Relaxed surfaces of Sm3Sc2Pt3 (P63/mcm)

Miller indices refer to the conventional cell with roughly a = 8.3 Å, c = 5.9 Å. A slab's termination, or an adsorbate's site, needn't be the most stable one. Unless it was free, the lattice is the bulk crystal's, which may come from another functional.

A (10-10) slab (12 Pt, 8 Sc and 12 Sm atoms), relaxed in r2SCAN with the first 12 atoms held:
32
Lattice="5.9401 0 0 0 8.422 0 0 0 28.1669" pbc="T T F"
Sm 4.455 3.125 11.263
Sm 1.485 5.297 11.263
Pt 4.455 0.835 13.143
Sm 1.485 2.04 13.143
Sm 4.455 6.382 13.143
Pt 1.485 7.587 13.143
Sm 4.455 3.125 15.024
Sm 1.485 5.297 15.024
Sc 0 0 15.574
Sc 2.97 0 15.574
Pt 1.485 2.523 16.067
Pt 4.455 5.899 16.067
Sm 1.485 1.086 7.755
Sm 4.455 7.336 7.755
Sc 0 4.211 8.443
Sc 2.97 4.211 8.443
Pt 4.455 1.64 8.717
Pt 1.485 6.782 8.717
Pt 1.485 2.543 10.13
Pt 4.455 5.879 10.13
Sc 0 0 10.667
Sc 2.97 0 10.667
Pt 4.455 1.692 17.637
Pt 1.485 6.73 17.637
Sc 0 4.211 17.997
Sc 2.97 4.211 17.997
Sm 1.485 1.071 18.506
Sm 4.455 7.351 18.506
Pt 1.485 3.31 20.16
Pt 4.455 5.112 20.16
Sm 4.455 2.383 20.524
Sm 1.485 6.039 20.524

A (0001) slab (12 Pt, 8 Sc and 12 Sm atoms), relaxed in r2SCAN with the first 16 atoms held:
32
Lattice="8.422 0 0 -4.211 7.2937 0 0 0 25.8552" pbc="T T F"
Sm 2.171 0 10.7
Pt 5.046 0 10.7
Sm -1.086 1.88 10.7
Pt 1.688 2.924 10.7
Pt -2.523 4.37 10.7
Sm 3.125 5.413 10.7
Sc 4.211 2.431 12.185
Sc 0 4.862 12.185
Pt 3.376 0 13.67
Sm 6.251 0 13.67
Sm 1.086 1.88 13.67
Pt -1.688 2.924 13.67
Pt 2.523 4.37 13.67
Sm -3.125 5.413 13.67
Sc 4.211 2.431 15.155
Sc 0 4.862 15.155
Sm 6.047 0 7.606
Sm 1.188 2.057 7.606
Sm -3.023 5.237 7.606
Pt 3.21 0 8.072
Pt -1.605 2.78 8.072
Pt 2.606 4.514 8.072
Sc 4.211 2.431 9.116
Sc 0 4.862 9.116
Sm 2.2 0 16.567
Sm -1.1 1.906 16.567
Sm 3.111 5.388 16.567
Pt 4.985 0 16.737
Pt 1.719 2.977 16.737
Pt -2.492 4.317 16.737
Sc 4.211 2.431 18.054
Sc 0 4.862 18.054

A (11-22) slab (30 Pt, 20 Sc and 30 Sm atoms), relaxed in r2SCAN:
80
Lattice="10.3061 0 0 0 14.5873 0 0 0 26.6329" pbc="T T F"
Sm 1.591 1.907 7.977
Sm 1.591 12.681 7.977
Pt 7.368 0 8.195
Sm 0.784 7.294 8.414
Sc 8.464 2.528 8.463
Sc 3.309 4.907 8.501
Sm 6.023 7.294 8.511
Sc 3.309 9.68 8.501
Sc 8.464 12.059 8.463
Pt 6.219 4.43 8.559
Pt 6.219 10.157 8.559
Pt 0.548 4.316 8.87
Pt 0.548 10.272 8.87
Sm 5.246 1.828 9.092
Sm 5.246 12.759 9.092
Pt 10.199 0 9.178
Pt 3.488 7.294 9.855
Sm 8.58 5.387 10.313
Sm 8.58 9.2 10.313
Pt 2.877 2.92 10.455
Pt 2.877 11.667 10.455
Sm 2.492 0 10.937
Sm 7.821 0 10.945
Sc 10.278 2.42 10.879
Sc 5.112 4.864 10.896
Sc 5.112 9.723 10.896
Sc 10.278 12.167 10.879
Pt 7.408 2.91 11.142
Pt 7.408 11.677 11.142
Sm 1.765 5.441 11.505
Pt 6.643 7.294 11.505
Sm 1.765 9.147 11.505
Pt 0.208 0 12.665
Sm 5.085 1.895 12.705
Sm 5.085 12.692 12.705
Pt 9.744 4.397 13.06
Pt 9.744 10.191 13.06
Sc 1.694 2.469 13.316
Sc 6.847 4.854 13.316
Sm 4.384 7.294 13.327
Sm 9.311 7.294 13.306
Sc 6.847 9.733 13.316
Sc 1.694 12.118 13.316
Pt 3.951 4.397 13.573
Pt 3.951 10.191 13.573
Sm 8.61 1.895 13.928
Sm 8.61 12.692 13.928
Pt 3.18 0 13.968
Sm 1.623 5.441 15.128
Pt 7.052 7.294 15.128
Sm 1.623 9.147 15.128
Pt 6.287 2.91 15.491
Pt 6.287 11.677 15.491
Sm 0.897 0 15.696
Sm 5.874 0 15.687
Sc 8.583 4.864 15.736
Sc 8.583 9.723 15.736
Sc 3.417 2.42 15.754
Sc 3.417 12.167 15.754
Pt 0.512 2.92 16.178
Pt 0.512 11.667 16.178
Sm 5.115 5.387 16.319
Sm 5.115 9.2 16.319
Pt 10.207 7.294 16.778
Pt 3.496 0 17.455
Sm 8.449 1.828 17.541
Sm 8.449 12.759 17.541
Pt 2.841 4.316 17.763
Pt 2.841 10.272 17.763
Pt 7.476 4.43 18.074
Sc 0.08 4.907 18.132
Sm 7.672 7.294 18.122
Sc 0.08 9.68 18.132
Pt 7.476 10.157 18.074
Sc 5.231 2.528 18.17
Sm 2.605 7.294 18.219
Sc 5.231 12.059 18.17
Pt 6.326 0 18.438
Sm 1.798 1.907 18.656
Sm 1.798 12.681 18.656

A (10-12) slab (24 Pt, 16 Sc and 24 Sm atoms), relaxed in r2SCAN:
64
Lattice="8.422 0 0 0 15.7504 0 0 0 25.9175" pbc="T T F"
Sm 7.235 4.477 8.178
Pt 1.509 5.529 8.18
Sm 5.398 12.352 8.178
Pt 2.702 13.404 8.18
Sc 0.066 7.776 8.399
Sc 4.145 15.651 8.399
Sm 2.175 2.786 8.868
Sm 2.036 10.661 8.868
Pt 5.02 2.701 9.053
Pt 7.613 10.576 9.053
Sc 4.088 5.489 9.244
Sc 0.123 13.364 9.244
Sm 7.333 1.024 9.6
Sm 5.3 8.9 9.6
Pt 1.74 0.107 9.992
Pt 2.471 7.982 9.992
Pt 6.654 6.517 10.156
Pt 5.979 14.393 10.156
Sm 1.032 5.638 10.94
Sm 3.179 13.514 10.94
Sc 4.213 1.099 11.125
Sc 8.42 8.974 11.125
Pt 3.353 3.907 11.558
Sm 6.23 3.952 11.618
Pt 0.858 11.782 11.558
Sm 6.403 11.827 11.618
Sc 4.187 6.726 11.985
Sc 0.024 14.602 11.985
Sm 1.118 2.145 12.274
Sm 3.093 10.02 12.274
Pt 6.784 1.186 12.601
Pt 5.849 9.061 12.601
Pt 1.638 7.775 13.317
Pt 2.573 15.651 13.317
Sm 7.304 6.816 13.643
Sm 5.329 14.691 13.643
Sc 4.235 2.235 13.933
Sc 8.398 10.11 13.933
Sm 2.192 5.01 14.3
Sm 2.019 12.885 14.3
Pt 5.069 5.054 14.36
Pt 7.564 12.929 14.36
Sc 4.209 7.862 14.793
Sc 0.002 15.738 14.793
Sm 7.39 3.323 14.977
Sm 5.243 11.198 14.977
Pt 1.768 2.444 15.762
Pt 2.443 10.319 15.762
Pt 5.951 0.979 15.926
Pt 6.682 8.854 15.926
Sm 3.122 0.062 16.318
Sm 1.089 7.937 16.318
Sc 4.334 3.472 16.673
Sc 8.299 11.347 16.673
Pt 3.402 6.26 16.865
Pt 0.809 14.135 16.865
Sm 6.247 6.175 17.049
Sm 6.386 14.05 17.049
Sc 8.356 1.185 17.519
Sc 4.277 9.06 17.519
Pt 6.913 3.432 17.738
Sm 1.187 4.484 17.739
Pt 5.72 11.308 17.738
Sm 3.024 12.359 17.739
